Relaxed crystal structures

Sr4Zn3F14 (P-62m), relaxed in r2SCAN:
{"group": "P-62m", "cell": {"a": 6.763, "c": 7.115}, "sites": [["Sr", "2c", "1/3", "2/3", 0], ["Sr", "2e", 0, 0, 0.2382], ["Zn", "3g", 0.4582, 0, 0.5], ["F", "2d", "1/3", "2/3", 0.5], ["F", "3f", 0.7333, 0, 0], ["F", "3g", 0.7586, 0, 0.5], ["F", "6i", 0.3903, 0, 0.2325]]}

Sr2ZnF6 (I4/mmm), relaxed in r2SCAN:
{"group": "I4/mmm", "cell": {"a": 3.991, "c": 15.399}, "sites": [["Zn", "2a", 0, 0, 0], ["Sr", "4e", 0, 0, 0.3422], ["F", "4c", 0, 0.5, 0], ["F", "4d", 0, 0.5, 0.25], ["F", "4e", 0, 0, 0.1268]]}

Sr2ZnF6 (Cmce), relaxed in r2SCAN:
{"group": "Cmce", "cell": {"a": 15.535, "b": 5.561, "c": 5.56}, "sites": [["Zn", "4a", 0, 0, 0], ["Sr", "8d", 0.3437, 0, 0], ["F", "8d", 0.124, 0, 0], ["F", "8e", 0.25, 0.2489, 0.25], ["F", "8f", 0, 0.3281, 0.1719]]}
